Relaxed structures: P63/mmc Mg(0001) on Pm-3m ThTe(110)

12 cells of Mg(0001) on 5 of ThTe(110), with [1-210] along [1-1-2]; the film is strained by +2.2% and +0.1% in the plane and −0.5% along its normal. The learned potential PET-MAD placed the film on the substrate, for up to three pairs of terminations. DFT then relaxed up to 6 Å on each side of the interface, with the rest of the substrate held and the rest of the film rigid, and the same atoms of each slab alone.

The interface (Mg60Te25Th25), relaxed in r2SCAN+rVV10:
110
Lattice="-7.704 5.4475 0 -3.852 -10.895 0 0 0 38.4" pbc="T T F"
Te -5.788 -8.165 7.071
Te -9.64 -2.717 7.071
Te -5.788 -2.717 7.071
Te -1.936 -2.717 7.071
Te -5.788 2.73 7.071
Th -7.718 -5.439 7.409
Th -3.866 -5.439 7.409
Th -7.718 0.008 7.409
Th -3.866 0.008 7.409
Th -0.014 0.008 7.409
Th -3.857 -8.168 9.888
Te -9.636 -5.446 9.945
Te -5.784 -5.446 9.945
Te -1.932 -5.446 9.945
Th -7.709 -2.72 9.888
Th -3.857 -2.72 9.888
Te -5.784 0.001 9.945
Te -1.932 0.001 9.945
Th -7.709 2.727 9.888
Th -3.857 2.727 9.888
Te -5.778 -8.171 12.624
Th -7.704 -5.447 12.624
Th -3.852 -5.447 12.624
Te -9.63 -2.724 12.624
Te -5.778 -2.724 12.624
Te -1.926 -2.724 12.624
Th -7.704 0 12.624
Th -3.852 0 12.624
Th 0 0 12.624
Te -5.778 2.724 12.624
Te -9.624 -5.452 15.338
Te -5.78 -5.446 15.338
Te -9.628 -0.002 15.319
Te -5.78 0.003 15.341
Te -1.932 0.006 15.329
Th -3.849 -8.168 15.354
Th -7.703 -2.725 15.37
Th -3.849 -2.717 15.367
Th -7.707 2.716 15.36
Th -3.853 2.726 15.363
Te -5.773 -8.161 17.956
Te -9.636 -2.726 17.961
Te -5.775 -2.723 17.996
Te -1.924 -2.722 17.966
Te -5.781 2.717 17.971
Th -3.838 -5.44 18.081
Th -7.718 0.004 18.111
Th -3.844 -0.028 18.13
Th -0.005 -0.002 18.073
Th -7.707 -5.426 18.155
Mg -5.093 -8.624 20.861
Mg -1.914 -4.098 20.895
Mg -9.898 -1.655 20.882
Mg -6.737 2.826 20.869
Mg -4.467 -2.191 20.967
Mg -1.634 -0.806 20.994
Mg -10.147 -4.934 21.08
Mg -7.345 -3.525 21.087
Mg -7.657 -6.737 21.247
Mg -4.884 -5.396 21.188
Mg -6.961 -0.332 21.28
Mg -4.164 0.978 21.271
Mg -4.366 -10.266 23.636
Mg -4.04 -7.085 23.609
Mg -3.7 -3.897 23.623
Mg -9.183 -3.425 23.626
Mg -8.548 2.898 23.55
Mg -6.868 -8.431 23.679
Mg -9.524 -6.63 23.679
Mg -6.626 -5.236 23.738
Mg -6.254 -2.083 23.67
Mg -3.396 -0.734 23.691
Mg -8.881 -0.268 23.683
Mg -5.966 1.139 23.732
Mg -5.093 -8.562 26.223
Mg -7.661 -6.746 26.223
Mg -4.772 -5.385 26.223
Mg -10.229 -4.931 26.223
Mg -1.883 -4.023 26.223
Mg -7.34 -3.569 26.223
Mg -4.451 -2.207 26.223
Mg -9.908 -1.753 26.223
Mg -1.562 -0.845 26.223
Mg -7.019 -0.391 26.223
Mg -4.13 0.971 26.223
Mg -6.698 2.787 26.223
Mg -4.359 -10.251 28.806
Mg -6.927 -8.435 28.806
Mg -4.038 -7.073 28.806
Mg -9.495 -6.619 28.806
Mg -6.606 -5.257 28.806
Mg -3.717 -3.895 28.806
Mg -9.174 -3.441 28.806
Mg -6.285 -2.079 28.806
Mg -3.396 -0.718 28.806
Mg -8.852 -0.264 28.806
Mg -5.964 1.098 28.806
Mg -8.531 2.914 28.806
Mg -5.093 -8.563 31.408
Mg -7.661 -6.748 31.408
Mg -4.772 -5.386 31.408
Mg -10.229 -4.932 31.408
Mg -1.883 -4.024 31.408
Mg -7.34 -3.57 31.408
Mg -4.451 -2.208 31.408
Mg -9.908 -1.754 31.408
Mg -1.562 -0.846 31.408
Mg -7.019 -0.392 31.408
Mg -4.13 0.97 31.408
Mg -6.698 2.785 31.408

The strained slab of P63/mmc Mg(0001) alone (Mg60), relaxed in r2SCAN+rVV10:
60
Lattice="-7.704 5.4475 0 -3.852 -10.895 0 0 0 24" pbc="T T F"
Mg -5.086 -8.562 6.818
Mg -7.655 -6.744 6.821
Mg -4.767 -5.383 6.819
Mg -10.222 -4.928 6.818
Mg -1.877 -4.022 6.821
Mg -7.333 -3.568 6.819
Mg -4.445 -2.205 6.818
Mg -9.899 -1.749 6.824
Mg -1.557 -0.843 6.822
Mg -7.013 -0.389 6.822
Mg -4.124 0.971 6.818
Mg -6.691 2.787 6.819
Mg -4.356 -10.25 9.42
Mg -6.924 -8.436 9.419
Mg -4.035 -7.073 9.419
Mg -9.492 -6.618 9.419
Mg -6.602 -5.256 9.422
Mg -3.714 -3.894 9.419
Mg -9.17 -3.441 9.419
Mg -6.283 -2.08 9.42
Mg -3.394 -0.717 9.419
Mg -8.849 -0.26 9.422
Mg -5.96 1.1 9.422
Mg -8.527 2.916 9.419
Mg -5.087 -8.558 11.998
Mg -7.655 -6.742 11.998
Mg -4.766 -5.38 11.998
Mg -10.223 -4.926 11.998
Mg -1.877 -4.018 11.998
Mg -7.334 -3.564 11.998
Mg -4.445 -2.203 11.998
Mg -9.902 -1.749 11.998
Mg -1.556 -0.841 11.998
Mg -7.013 -0.387 11.998
Mg -4.124 0.975 11.998
Mg -6.692 2.791 11.998
Mg -4.353 -10.247 14.581
Mg -6.921 -8.431 14.581
Mg -4.032 -7.069 14.581
Mg -9.489 -6.615 14.581
Mg -6.6 -5.253 14.581
Mg -3.711 -3.891 14.581
Mg -9.168 -3.437 14.581
Mg -6.279 -2.075 14.581
Mg -3.39 -0.713 14.581
Mg -8.847 -0.259 14.581
Mg -5.958 1.102 14.581
Mg -8.526 2.918 14.581
Mg -5.087 -8.559 17.182
Mg -7.655 -6.743 17.182
Mg -4.766 -5.381 17.182
Mg -10.223 -4.928 17.182
Mg -1.877 -4.02 17.182
Mg -7.334 -3.566 17.182
Mg -4.445 -2.204 17.182
Mg -9.902 -1.75 17.182
Mg -1.556 -0.842 17.182
Mg -7.013 -0.388 17.182
Mg -4.124 0.974 17.182
Mg -6.692 2.79 17.182
